Relaxed surfaces of Mg3Se4AlTeLi (R-3m)

Miller indices refer to the conventional cell with roughly a = 4.0 Å, c = 99.2 Å. A slab's termination, or an adsorbate's site, needn't be the most stable one. Unless it was free, the lattice is the bulk crystal's, which may come from another functional.

A (0001) slab (2 Al, 2 Li, 6 Mg, 8 Se and 2 Te atoms), relaxed in r2SCAN+rVV10 with the first 13 atoms held:
20
Lattice="3.9763 0 0 -1.9882 3.4436 0 0 0 44.3705" pbc="T T F"
Mg 0 2.296 12.618
Se 1.988 1.148 14.166
Mg 0 0 15.722
Se 0 2.296 17.279
Li 1.988 1.148 18.076
Te 1.988 1.148 21.071
Al 0 0 22.351
Se 0 0 24.644
Mg 1.988 1.148 26.02
Se 0 2.296 27.593
Mg 0 0 29.141
Se 1.988 1.148 30.689
Mg 0 2.296 32.262
Li 0 0 7.152
Se 0 2.296 7.956
Mg 1.988 1.148 9.515
Se 0 0 11.07
Se 0 0 33.639
Al 0 0 35.933
Te 0 2.296 37.219

A (1 1 -2 12) slab (12 Al, 12 Li, 36 Mg, 48 Se and 12 Te atoms), relaxed in r2SCAN+rVV10 with the first 44 atoms held:
120
Lattice="6.8872 0 0 2.2957 33.9896 0 0 0 25.9178" pbc="T T F"
Te 5.739 7.38 10.981
Mg 4.591 16.064 11.026
Mg 2.296 33.059 11.026
Te 3.444 24.748 11.071
Se 4.591 0.575 11.388
Se 6.887 17.57 11.388
Al 5.739 25.993 11.37
Li 5.739 10.293 11.682
Mg 2.296 2.104 11.756
Mg 2.296 19.083 11.752
Se 1.148 11.067 11.868
Se 5.739 28.222 11.907
Se 6.887 3.441 12.078
Se 4.591 20.596 12.117
Mg 3.444 12.581 12.233
Mg 3.444 29.56 12.229
Li 6.887 21.371 12.303
Al 6.887 5.671 12.615
Se 5.739 14.094 12.597
Se 8.035 31.089 12.597
Te 2.296 6.915 12.914
Mg 1.148 15.599 12.959
Te 6.887 24.283 13.004
Mg 5.739 32.594 12.959
Se 1.148 0.109 13.321
Se 3.444 17.104 13.321
Al 2.296 25.528 13.303
Li 2.296 9.828 13.615
Mg 5.739 1.639 13.689
Mg 5.739 18.618 13.685
Se 4.591 10.602 13.801
Se 2.296 27.757 13.84
Se 3.444 2.976 14.011
Se 8.035 20.131 14.05
Mg 6.887 12.116 14.166
Li 3.444 20.906 14.236
Mg 6.887 29.095 14.162
Al 3.444 5.206 14.548
Se 2.296 13.629 14.53
Se 4.591 30.624 14.53
Te 5.739 6.45 14.847
Mg 4.591 15.134 14.892
Te 3.444 23.818 14.937
Mg 2.296 32.129 14.892
Li 5.473 19.661 6.623
Te 3.233 26.065 6.863
Li 6.918 13.814 7.06
Se 7.26 18.36 7.488
Se 4.269 1.481 7.57
Mg 6.318 0.152 7.763
Se 1.528 12.165 7.842
Se 5.735 29.369 7.806
Al 5.274 27.123 7.872
Se 6.865 4.376 7.956
Se 4.376 21.259 7.98
Mg 2.257 3.115 8.279
Mg 2.286 19.827 8.362
Te 2.403 7.794 8.632
Mg 3.476 30.236 8.713
Se 8.212 31.915 8.679
Se 5.667 14.905 8.779
Mg 3.553 13.36 8.855
Al 7.251 6.362 9.042
Te 6.749 25.262 8.995
Al 2.274 26.323 9.241
Mg 7.992 16.666 9.284
Mg 5.833 33.577 9.286
Se 1.113 1.069 9.379
Li 2.297 10.654 9.633
Se 3.458 17.896 9.619
Mg 5.803 19.632 9.604
Mg 5.688 2.716 9.789
Se 4.648 11.36 9.951
Mg 6.928 12.913 10.027
Se 2.211 28.547 10.052
Se 7.985 21.144 10.212
Li 3.489 21.819 10.222
Se 3.476 4.037 10.267
Mg 6.863 29.927 10.269
Al 3.363 6.358 10.548
Se 4.657 31.63 10.57
Se 2.239 14.548 10.761
Se 6.985 16.534 15.209
Se 6.87 33.68 15.166
Al 5.786 24.939 15.354
Li 5.685 9.29 15.625
Mg 2.194 18.323 15.569
Se 5.603 27.212 15.619
Mg 2.369 1.114 15.819
Se 1.242 9.935 15.824
Se 7.006 2.689 15.856
Mg 3.442 11.524 16.09
Se 4.49 19.727 16.107
Li 6.929 20.699 16.268
Se 8.006 30.229 16.303
Se 5.74 13.265 16.453
Mg 3.403 28.669 16.452
Mg 1.255 14.67 16.632
Al 6.908 4.84 16.701
Al 1.896 24.929 16.842
Mg 5.515 31.411 16.817
Te 2.485 5.783 16.957
Mg 5.88 17.847 17.047
Mg 5.921 0.734 17.142
Se 3.399 33.238 17.064
Te 6.763 23.444 17.231
Li 2.77 8.729 17.4
Se 3.679 16.321 17.361
Mg 6.907 11.276 17.61
Mg 6.837 28.31 17.613
Se 4.753 9.956 17.849
Se 7.83 19.066 17.947
Se 2.179 26.857 17.998
Al 4.091 3.949 18.114
Se 3.664 1.742 18.174
Mg 4.071 14.026 18.172
Li 3.263 18.898 18.217
Se 1.926 12.88 18.433
Se 4.832 29.621 18.424
Te 5.969 5.329 19.045

A (11-29) slab (12 Al, 12 Li, 36 Mg, 48 Se and 12 Te atoms), relaxed in r2SCAN+rVV10 with the first 48 atoms held:
120
Lattice="6.8872 0 0 -1.1479 33.5801 0 0 0 27.4838" pbc="T T F"
Se 0 3.012 11.349
Mg 1.148 15.201 11.528
Se 2.296 27.389 11.708
Al 0 5.269 11.756
Se 3.444 16.724 11.803
Te 2.296 6.529 11.983
Mg 0 28.743 11.952
Mg 5.739 18.256 12.08
Se 4.591 30.291 12.231
Se 1.148 19.788 12.356
Li 2.296 9.477 12.515
Li 3.444 20.572 12.498
Mg 2.296 31.814 12.506
Se 4.591 10.261 12.657
Se 0 33.338 12.781
Mg 0 11.793 12.933
Te 3.444 23.52 13.03
Mg 5.739 1.305 13.061
Se 2.296 13.324 13.21
Se 3.444 2.659 13.305
Al 5.739 24.78 13.257
Mg 4.591 14.848 13.485
Al 3.444 4.916 13.712
Se 5.739 27.036 13.664
Se 0 16.371 13.76
Te 5.739 6.176 13.94
Mg 3.444 28.39 13.909
Mg 2.296 17.903 14.036
Se 1.148 29.938 14.188
Se 4.591 19.435 14.313
Li 5.739 9.124 14.472
Li 0 20.219 14.454
Mg 5.739 31.461 14.463
Se 1.148 9.907 14.613
Se 3.444 32.985 14.738
Mg 3.444 11.44 14.89
Mg 2.296 0.952 15.017
Te 0 23.167 14.986
Se 5.739 12.971 15.166
Al 2.296 24.426 15.214
Se 0 2.306 15.262
Mg 1.148 14.495 15.441
Se 2.296 26.683 15.621
Al 0 4.563 15.669
Se 3.444 16.018 15.716
Te 2.296 5.822 15.896
Mg 0 28.037 15.865
Mg 5.739 17.55 15.993
Te -0.327 24.912 6.723
Se 2.006 28.419 7.49
Li 3.428 12.579 7.716
Al 1.625 26.19 7.666
Mg -0.291 29.435 8.373
Se 4.477 31.028 8.402
Se 5.04 11.148 8.597
Se 1.165 0.426 8.927
Te 3.172 24.379 8.853
Al 5.584 25.432 9.042
Mg 2.232 32.442 8.995
Se 3.537 3.318 9.126
Se 2.394 14.046 9.306
Mg 5.831 1.909 9.367
Mg 0.181 12.404 9.476
Te 5.946 6.726 9.785
Se 5.573 27.63 9.826
Mg 3.337 29.095 9.821
Se 0.004 17.064 9.933
Mg 4.726 15.524 9.989
Al 3.88 5.338 10.136
Se 4.289 20.079 10.244
Se 1.078 30.598 10.325
Mg 2.241 18.514 10.444
Li 5.798 9.671 10.462
Mg 5.706 32.191 10.485
Se 1.269 10.518 10.686
Li -0.393 20.846 10.66
Mg 3.526 11.987 10.776
Se 4.577 0.144 10.858
Mg 2.301 1.712 10.973
Te -0.122 23.932 10.96
Al 2.247 25.11 11.233
Se 5.775 13.669 11.351
Se 4.594 29.568 16.104
Se 1.076 19.115 16.332
Li 3.378 20.048 16.378
Li 2.349 8.732 16.498
Mg 2.323 31.103 16.49
Se 0.056 32.693 16.647
Se 4.798 9.294 16.687
Al 5.288 24.384 16.821
Mg 0.109 10.992 16.984
Se 2.369 12.628 17.024
Mg 5.818 0.615 17.134
Se 3.58 2.108 17.134
Te 3.243 22.964 17.181
Mg 4.623 14.124 17.369
Se -0.022 15.663 17.564
Mg 3.345 27.798 17.596
Al 3.47 4.339 17.837
Se 5.658 26.408 17.793
Se 1.115 29.271 18.005
Mg 5.801 30.837 17.969
Te 5.938 5.279 18.059
Mg 2.183 17.354 18.145
Se 4.425 18.795 18.185
Li 6.331 8.354 18.411
Mg 3.652 10.821 18.397
Li -0.132 19.545 18.522
Mg 2.569 0.291 18.587
Se 3.541 32.274 18.565
Se 1.546 9.384 18.722
Mg 1.084 13.802 18.889
Se 5.787 12.306 18.993
Al 0.635 3.524 19.307
Mg 5.508 16.907 19.427
Se 0.262 1.298 19.475
Se 3.334 15.262 19.6
Te 2.547 4.89 20.177
Se 0.648 18.117 20.364
Li 2.265 16.678 21.219

A (11-26) slab (12 Al, 12 Li, 36 Mg, 48 Se and 12 Te atoms), relaxed in r2SCAN+rVV10 with the first 44 atoms held:
120
Lattice="6.8872 0 0 2.2957 33.2845 0 0 0 26.1177" pbc="T T F"
Al 3.444 6.028 10.909
Te 5.739 7.299 11.062
Te 6.887 24.323 11.108
Al 2.296 25.593 11.261
Li 5.739 10.273 11.42
Se 1.148 11.064 11.515
Se 2.296 27.87 11.535
Mg 3.444 12.61 11.701
Mg 6.887 29.236 11.699
Se 5.739 14.155 11.887
Se 4.591 30.798 11.887
Mg 1.148 15.692 12.072
Mg 2.296 32.334 12.072
Se 4.591 0.587 12.257
Se 3.444 17.229 12.257
Mg 2.296 2.148 12.445
Mg 5.739 18.774 12.443
Se 6.887 3.514 12.609
Se 8.035 20.32 12.629
Li 3.444 21.111 12.724
Al 6.887 5.791 12.883
Te 2.296 7.062 13.036
Te 3.444 24.085 13.082
Al 5.739 25.356 13.235
Li 2.296 10.036 13.394
Se 4.591 10.827 13.489
Se 5.739 27.633 13.509
Mg 6.887 12.372 13.675
Mg 3.444 28.999 13.673
Se 2.296 13.918 13.861
Se 8.035 30.56 13.861
Mg 4.591 15.455 14.046
Mg 5.739 32.097 14.046
Se 1.148 0.349 14.231
Se 6.887 16.992 14.231
Mg 5.739 1.911 14.419
Mg 2.296 18.537 14.417
Se 3.444 3.277 14.583
Se 4.591 20.083 14.603
Li 6.887 20.873 14.698
Al 3.444 5.553 14.857
Te 5.739 6.824 15.01
Te 6.887 23.848 15.056
Al 2.296 25.118 15.209
Li 6.872 13.122 6.453
Te 6.642 25.012 6.779
Se 2.05 28.633 7.27
Se 1.577 11.72 7.415
Al 8.555 26.423 7.571
Se 5.82 14.669 7.96
Se 4.519 31.286 8.031
Mg 6.633 29.688 8.098
Mg 3.602 13.029 8.216
Se 4.653 1.03 8.38
Se 7.075 3.92 8.433
Se 3.388 17.662 8.398
Se 7.632 20.595 8.495
Mg 2.278 32.752 8.529
Mg 1.195 16.178 8.584
Li 2.847 21.643 8.744
Mg 2.496 2.582 8.826
Te 2.519 7.362 8.851
Mg 5.523 19.181 8.904
Te 3.249 24.739 8.918
Al 5.716 25.691 9.083
Al 0.448 6.014 9.303
Li 2.35 10.356 9.358
Se 4.703 11.223 9.536
Mg 6.958 12.687 9.549
Mg 3.379 29.452 9.575
Se 5.614 27.962 9.652
Se 2.303 14.396 10.012
Se 7.997 30.986 9.96
Mg 5.745 32.583 10.036
Mg 4.553 15.935 10.121
Se 1.18 0.851 10.318
Mg 5.829 2.407 10.329
Mg 2.183 19.092 10.325
Se 6.807 17.458 10.381
Se 4.381 20.809 10.521
Li 6.832 21.379 10.676
Se 3.597 3.747 10.776
Se 2.142 27.4 15.341
Li 5.795 9.767 15.441
Se 1.358 10.338 15.597
Se 5.82 13.689 15.737
Mg 3.556 12.055 15.793
Mg 6.797 28.74 15.788
Se 4.559 30.296 15.8
Mg 1.186 15.212 15.996
Se 3.437 16.751 16.105
Mg 2.29 31.848 16.082
Se 4.63 0.161 16.158
Mg 2.36 1.695 16.542
Se 7.013 3.185 16.466
Mg 5.668 18.46 16.569
Se 7.924 19.924 16.581
Li 3.389 20.791 16.76
Al 5.292 25.133 16.815
Al 6.91 5.455 17.034
Te 2.491 6.407 17.2
Mg 7.104 11.966 17.214
Te 3.22 23.785 17.267
Mg 3.243 28.565 17.292
Li 2.892 9.504 17.374
Mg 4.544 14.969 17.534
Se 4.994 10.551 17.623
Mg 5.757 31.68 17.588
Se 2.351 13.485 17.72
Se 5.551 27.227 17.685
Se 7.974 30.117 17.737
Mg 2.137 18.117 17.902
Mg 5.994 1.459 18.02
Se 3.516 33.145 18.086
Se 6.806 16.478 18.158
Al 4.072 4.724 18.546
Se 4.163 19.427 18.703
Se 3.69 2.513 18.848
Te 5.985 6.135 19.338
Li 5.754 18.025 19.665

A (11-29) slab (12 Al, 12 Li, 36 Mg, 48 Se and 12 Te atoms), relaxed in r2SCAN+rVV10 with the first 44 atoms held:
120
Lattice="6.8872 0 0 -1.1479 33.5801 0 0 0 25.9629" pbc="T T F"
Mg 3.444 26.978 10.946
Te 5.739 4.763 10.977
Mg 2.296 16.49 11.073
Se 1.148 28.525 11.225
Se 4.591 18.022 11.35
Li 5.739 7.711 11.509
Li 0 18.806 11.491
Mg 5.739 30.049 11.5
Se 1.148 8.495 11.65
Se 3.444 31.572 11.775
Mg 3.444 10.027 11.927
Te 0 21.754 12.023
Mg 1.148 33.12 12.054
Se 5.739 11.559 12.203
Se 0 0.894 12.299
Al 2.296 23.014 12.251
Mg 1.148 13.082 12.478
Al 0 3.15 12.706
Se 2.296 25.271 12.658
Se 3.444 14.606 12.753
Te 2.296 4.41 12.933
Mg 0 26.624 12.902
Mg 5.739 16.137 13.03
Se 4.591 28.172 13.182
Se 1.148 17.669 13.306
Li 3.444 18.453 13.448
Li 2.296 7.358 13.465
Mg 2.296 29.696 13.457
Se 4.591 8.142 13.607
Se 0 31.219 13.731
Mg 0 9.674 13.883
Te 3.444 21.401 13.98
Mg 4.591 32.767 14.011
Se 2.296 11.205 14.16
Al 5.739 22.661 14.207
Se 3.444 0.541 14.255
Mg 4.591 12.729 14.435
Se 5.739 24.917 14.614
Al 3.444 2.797 14.662
Se 0 14.253 14.71
Te 5.739 4.057 14.89
Mg 3.444 26.271 14.859
Mg 2.296 15.784 14.986
Se 1.148 27.819 15.138
Se 0.705 29.348 7.248
Li 6.058 9.804 7.363
Se 4.725 18.531 7.364
Se 1.464 9.412 7.682
Mg 2.687 17.245 7.76
Te -0.232 22.777 7.756
Li -0.256 19.951 7.855
Se 3.44 32.289 7.922
Mg 5.566 30.648 8.018
Se 0.152 1.547 8.161
Se 5.662 12.211 8.316
Mg 2.455 0.157 8.528
Mg 3.43 10.681 8.532
Se 2.361 26.132 8.525
Te 2.427 5.051 8.655
Al 1.817 23.989 8.656
Se 3.087 15.078 8.78
Mg 0.915 13.54 8.953
Mg 0.037 27.6 8.961
Al 0.412 3.586 9.116
Mg 2.214 30.306 9.141
Mg 5.694 17.021 9.258
Se 1.138 18.511 9.279
Li 2.304 7.888 9.452
Li 3.557 19.381 9.522
Se 4.531 28.822 9.469
Se 4.732 8.769 9.55
Se 0.005 31.971 9.922
Mg 0.073 10.26 9.973
Te 3.345 22.232 9.951
Mg 4.623 33.482 9.976
Al 5.736 23.37 10.129
Se 2.267 11.947 10.405
Se 3.564 1.352 10.479
Al 3.39 3.655 10.605
Mg 4.588 13.356 10.589
Se 5.792 25.611 10.643
Se -0.16 15.075 10.693
Se 4.56 17.349 15.269
Mg 5.774 29.439 15.344
Li -0.044 18.088 15.417
Li 5.778 6.989 15.514
Se 1.327 7.58 15.666
Se 3.488 30.903 15.668
Mg 3.537 9.327 15.969
Se 5.786 10.887 15.957
Te -0.037 21.033 16.045
Se 0.104 0.346 16.135
Mg 1.174 32.468 16.084
Al 2.361 22.123 16.332
Se 3.427 14.005 16.501
Se 2.202 24.49 16.527
Mg 1.125 12.519 16.741
Mg -0.072 25.896 16.68
Al 0.012 2.589 16.828
Mg 5.96 15.309 16.915
Te 2.469 3.554 17.039
Mg 2.163 29.221 16.993
Se 1.027 17.051 17.236
Se 4.401 27.55 17.157
Li 3.232 17.846 17.255
Mg 0.165 9.149 17.368
Li 2.795 6.802 17.508
Se -0.025 30.504 17.555
Mg 4.77 32.174 17.589
Se 4.975 7.662 17.718
Al 5.401 22.321 17.771
Mg 4.454 12.147 17.893
Se 2.319 10.532 18.033
Mg 3.911 25.325 18.117
Al 4.016 1.782 18.277
Te 3.353 20.969 18.413
Se 2.466 33.128 18.453
Se -0.407 13.481 18.647
Se -0.816 24.308 18.794
Te 5.966 3.069 19.18

A (11-29) slab (12 Al, 12 Li, 36 Mg, 48 Se and 12 Te atoms), relaxed in r2SCAN+rVV10 with the first 44 atoms held:
120
Lattice="6.8872 0 0 -1.1479 33.5801 0 0 0 25.9629" pbc="T T F"
Mg 3.444 26.978 10.946
Te 5.739 4.763 10.977
Mg 2.296 16.49 11.073
Se 1.148 28.525 11.225
Se 4.591 18.022 11.35
Li 5.739 7.711 11.509
Li 0 18.806 11.491
Mg 5.739 30.049 11.5
Se 1.148 8.495 11.65
Se 3.444 31.572 11.775
Mg 3.444 10.027 11.927
Te 0 21.754 12.023
Mg 1.148 33.12 12.054
Se 5.739 11.559 12.203
Se 0 0.894 12.299
Al 2.296 23.014 12.251
Mg 1.148 13.082 12.478
Al 0 3.15 12.706
Se 2.296 25.271 12.658
Se 3.444 14.606 12.753
Te 2.296 4.41 12.933
Mg 0 26.624 12.902
Mg 5.739 16.137 13.03
Se 4.591 28.172 13.182
Se 1.148 17.669 13.306
Li 3.444 18.453 13.448
Li 2.296 7.358 13.465
Mg 2.296 29.696 13.457
Se 4.591 8.142 13.607
Se 0 31.219 13.731
Mg 0 9.674 13.883
Te 3.444 21.401 13.98
Mg 4.591 32.767 14.011
Se 2.296 11.205 14.16
Al 5.739 22.661 14.207
Se 3.444 0.541 14.255
Mg 4.591 12.729 14.435
Se 5.739 24.917 14.614
Al 3.444 2.797 14.662
Se 0 14.253 14.71
Te 5.739 4.057 14.89
Mg 3.444 26.271 14.859
Mg 2.296 15.784 14.986
Se 1.148 27.819 15.138
Se 0.705 29.347 7.248
Li 6.059 9.805 7.358
Se 4.734 18.524 7.366
Se 1.464 9.411 7.684
Mg 2.696 17.241 7.763
Te -0.227 22.778 7.754
Li -0.25 19.956 7.86
Se 3.438 32.287 7.922
Mg 5.566 30.645 8.017
Se 0.15 1.546 8.162
Se 5.662 12.208 8.317
Mg 2.455 0.152 8.526
Mg 3.43 10.682 8.533
Se 2.362 26.135 8.521
Te 2.426 5.051 8.656
Al 1.822 23.99 8.651
Se 3.083 15.069 8.781
Mg 0.914 13.54 8.955
Mg 0.038 27.596 8.962
Al 0.412 3.583 9.116
Mg 2.214 30.3 9.142
Mg 5.707 17.028 9.262
Se 1.143 18.503 9.28
Li 2.306 7.882 9.45
Li 3.56 19.389 9.521
Se 4.531 28.823 9.469
Se 4.731 8.771 9.553
Te 3.349 22.236 9.948
Se 0.004 31.973 9.922
Mg 0.074 10.257 9.968
Mg 4.619 33.473 9.978
Al 5.743 23.367 10.131
Se 2.266 11.943 10.409
Se 3.563 1.353 10.477
Al 3.391 3.654 10.604
Mg 4.586 13.36 10.584
Se 5.793 25.611 10.638
Se -0.161 15.069 10.697
Se 4.576 17.333 15.275
Mg 5.775 29.427 15.349
Li -0.031 18.141 15.431
Li 5.762 6.986 15.517
Se 1.312 7.583 15.664
Se 3.488 30.911 15.665
Mg 3.51 9.324 15.969
Se 5.774 10.881 15.963
Te -0.009 21.075 16.036
Se 0.107 0.349 16.137
Mg 1.177 32.46 16.081
Al 2.411 22.135 16.357
Se 3.413 13.975 16.487
Se 2.206 24.503 16.538
Mg 1.089 12.526 16.719
Mg -0.074 25.872 16.694
Al 0.011 2.588 16.829
Mg 5.95 15.379 16.876
Te 2.472 3.548 17.042
Mg 2.173 29.213 16.989
Se 1.07 17.028 17.207
Li 3.206 18.015 17.19
Se 4.399 27.573 17.153
Li 2.808 6.709 17.438
Mg 0.151 9.136 17.372
Se -0.017 30.51 17.553
Mg 4.778 32.166 17.586
Se 4.938 7.68 17.718
Al 5.317 22.368 17.666
Mg 4.418 12.121 17.887
Se 2.281 10.544 18.04
Mg 3.915 25.349 18.122
Al 4.027 1.781 18.286
Te 3.352 20.934 18.431
Se 2.476 33.131 18.456
Se 6.423 13.512 18.609
Se 6.053 24.295 18.789
Te 5.969 3.089 19.178

A (11-20) slab (12 Al, 12 Li, 36 Mg, 48 Se and 12 Te atoms), relaxed in r2SCAN+rVV10 with the first 40 atoms held:
120
Lattice="6.8872 0 0 2.2957 33.0461 0 0 0 24.2608" pbc="T T F"
Mg 0 0 11.136
Se 4.591 1.548 11.136
Mg 2.296 3.121 11.136
Se 6.887 4.497 11.136
Al 6.887 6.79 11.136
Te 2.296 8.07 11.136
Li 2.296 11.065 11.136
Se 4.591 11.862 11.136
Mg 6.887 13.419 11.136
Se 2.296 14.975 11.136
Mg 4.591 16.523 11.136
Se 6.887 18.071 11.136
Mg 2.296 19.627 11.136
Se 4.591 21.184 11.136
Li 6.887 21.981 11.136
Te 6.887 24.977 11.136
Al 2.296 26.257 11.136
Se 2.296 28.55 11.136
Mg 6.887 29.925 11.136
Se 4.591 31.498 11.136
Mg 3.444 0 13.124
Se 1.148 1.548 13.124
Mg 5.739 3.121 13.124
Se 3.444 4.497 13.124
Al 3.444 6.79 13.124
Te 5.739 8.07 13.124
Li 5.739 11.065 13.124
Se 1.148 11.862 13.124
Mg 3.444 13.419 13.124
Se 5.739 14.975 13.124
Mg 1.148 16.523 13.124
Se 3.444 18.071 13.124
Mg 5.739 19.627 13.124
Se 8.035 21.184 13.124
Li 3.444 21.981 13.124
Te 3.444 24.977 13.124
Al 5.739 26.257 13.124
Se 5.739 28.55 13.124
Mg 3.444 29.925 13.124
Se 8.035 31.498 13.124
Te 2.6 7.868 6.735
Te 6.583 25.178 6.735
Se 7.135 4.308 6.835
Se 2.048 28.739 6.835
Se 4.964 12.017 7.023
Se 4.219 21.03 7.023
Se 4.666 1.531 7.25
Li 2.845 10.929 7.22
Se 2.364 14.999 7.231
Se 6.819 18.047 7.231
Li 6.338 22.117 7.22
Se 4.517 31.516 7.25
Al 0.598 6.476 7.398
Al 8.585 26.57 7.398
Mg 2.545 3.113 7.505
Mg 6.638 29.933 7.505
Mg 0 0 7.58
Mg 7.078 13.447 7.556
Mg 4.591 16.523 7.569
Mg 2.105 19.599 7.556
Te 5.938 7.981 8.948
Te 3.245 25.065 8.948
Mg 5.81 3.17 9.001
Al 3.506 6.949 8.984
Se 1.327 11.69 9.038
Mg 3.537 13.382 8.97
Mg 5.645 19.665 8.97
Se 7.856 21.356 9.038
Al 5.677 26.097 8.984
Mg 3.373 29.876 9.001
Mg 3.444 0 9.09
Li 5.811 11.056 9.087
Mg 1.148 16.523 9.079
Li 3.372 21.99 9.087
Se 1.185 1.595 9.19
Se 5.781 14.967 9.236
Se 3.401 18.079 9.236
Se 7.998 31.452 9.19
Se 3.576 4.63 9.255
Se 5.607 28.416 9.255
Se 7.019 4.63 15.006
Se 2.338 14.967 15.025
Se 6.845 18.079 15.025
Se 2.164 28.416 15.006
Se 4.629 1.595 15.071
Se 4.554 31.452 15.071
Mg 0 0 15.171
Li 2.367 11.056 15.173
Se 4.771 11.69 15.223
Mg 4.591 16.523 15.182
Se 4.412 21.356 15.223
Li 6.816 21.99 15.173
Mg 2.366 3.17 15.259
Al 6.949 6.949 15.276
Te 2.494 7.981 15.313
Mg 6.981 13.382 15.291
Mg 2.202 19.665 15.291
Te 6.689 25.065 15.313
Al 2.233 26.097 15.276
Mg 6.816 29.876 15.259
Mg 3.444 0 16.681
Mg 3.635 13.447 16.705
Mg 1.148 16.523 16.692
Mg 5.548 19.599 16.705
Mg 5.989 3.113 16.755
Mg 3.194 29.933 16.755
Al 4.041 6.476 16.863
Al 5.142 26.57 16.863
Se 1.222 1.531 17.011
Li 6.288 10.929 17.041
Se 5.807 14.999 17.03
Se 3.376 18.047 17.03
Li 2.895 22.117 17.041
Se 7.961 31.516 17.011
Se 1.521 12.017 17.238
Se 7.662 21.03 17.238
Se 3.692 4.308 17.426
Se 5.491 28.739 17.426
Te 6.044 7.868 17.525
Te 3.139 25.178 17.525

A (11-23) slab (12 Al, 12 Li, 36 Mg, 48 Se and 12 Te atoms), relaxed in r2SCAN+rVV10 with the first 44 atoms held:
120
Lattice="6.8872 0 0 -1.1479 33.1059 0 0 0 26.1345" pbc="T T F"
Mg 3.444 13.036 10.943
Se 5.739 14.59 11.036
Mg 1.148 16.135 11.129
Se 3.444 17.68 11.222
Mg 5.739 19.234 11.316
Se 1.148 20.788 11.409
Li 3.444 21.583 11.457
Te 3.444 24.573 11.637
Al 5.739 25.851 11.714
Se 5.739 28.14 11.851
Mg 3.444 29.513 11.934
Se 1.148 31.083 12.028
Mg 5.739 32.628 12.121
Se 4.591 1.068 12.214
Mg 2.296 2.637 12.309
Se 0 4.011 12.391
Al 0 6.3 12.529
Te 2.296 7.577 12.606
Li 2.296 10.568 12.786
Se 4.591 11.363 12.834
Mg 0 12.917 12.927
Se 2.296 14.47 13.021
Mg 4.591 16.016 13.114
Se 0 17.561 13.207
Mg 2.296 19.114 13.3
Se 4.591 20.669 13.394
Li 0 21.464 13.441
Te 0 24.454 13.621
Al 2.296 25.732 13.698
Se 2.296 28.02 13.836
Mg 0 29.394 13.919
Se 4.591 30.964 14.013
Mg 2.296 32.509 14.106
Se 1.148 0.948 14.199
Mg 5.739 2.518 14.293
Se 3.444 3.891 14.376
Al 3.444 6.18 14.514
Te 5.739 7.458 14.591
Li 5.739 10.448 14.771
Se 1.148 11.243 14.818
Mg 3.444 12.797 14.912
Se 5.739 14.351 15.005
Mg 1.148 15.896 15.098
Se 3.444 17.442 15.191
Te 3.14 25.047 7.244
Se 3.816 17.778 7.28
Se 1.019 20.801 7.342
Se 5.486 28.601 7.556
Li 3.015 22.123 7.658
Mg 1.708 16.657 7.762
Mg 5.759 19.493 7.778
Al 5.122 26.419 8.037
Se 0.246 4.068 8.077
Se 1.073 31.337 8.147
Te 2.595 7.625 8.202
Se 4.666 1.28 8.331
Mg 3.195 29.761 8.309
Mg 5.735 32.847 8.57
Mg 2.543 2.837 8.68
Al 0.592 6.192 8.781
Se 4.758 11.75 8.771
Li 2.733 10.517 8.987
Se 2.141 14.583 9.002
Se -0.006 17.709 9.25
Mg 2.329 19.488 9.295
Se 4.526 21.072 9.342
Mg -0.028 13.011 9.364
Mg 4.511 16.266 9.362
Li 0.042 21.794 9.408
Te -0.188 24.826 9.451
Al 2.258 25.833 9.563
Mg -0.071 29.612 9.812
Se 2.166 28.127 9.955
Se 4.554 31.156 10.082
Mg 2.295 32.757 10.088
Mg 5.808 2.804 10.196
Se 1.186 1.227 10.27
Al 3.493 6.576 10.408
Te 5.929 7.601 10.405
Se 3.574 4.246 10.512
Li 5.714 10.628 10.757
Se 1.243 11.338 10.761
Se 1 20.752 15.447
Li 3.376 21.397 15.478
Mg 5.605 19.021 15.586
Se 5.608 27.772 15.7
Te 3.244 24.413 15.806
Al 5.677 25.441 15.85
Se 1.112 30.799 15.948
Se 4.628 0.876 16.139
Mg 3.373 29.218 16.054
Mg 5.74 32.394 16.154
Se 0.133 3.914 16.254
Mg 2.371 2.458 16.445
Al 0.062 6.217 16.684
Te 2.492 7.248 16.761
Li 2.272 10.339 16.823
Se 4.659 10.925 16.822
Se 2.345 14.305 16.794
Mg 2.163 18.907 16.858
Mg 4.867 15.604 17.112
Se 0.062 17.395 17.073
Mg 0.113 12.818 17.32
Li -0.463 21.359 17.372
Al 1.689 25.819 17.447
Se 4.241 20.384 17.492
Mg -0.251 29.185 17.541
Mg 2.289 32.303 17.656
Mg 5.986 2.306 17.915
Se 4.519 30.747 17.889
Te -0.305 24.383 18.031
Se 1.222 0.698 18.074
Se 2.046 27.949 18.135
Al 4.046 5.655 18.22
Mg 3.442 12.646 18.413
Se 3.695 3.452 18.652
Li 6.078 10.26 18.704
Se 1.402 11.127 18.946
Te 6.032 7.02 18.963
Se 5.462 14.048 19.027
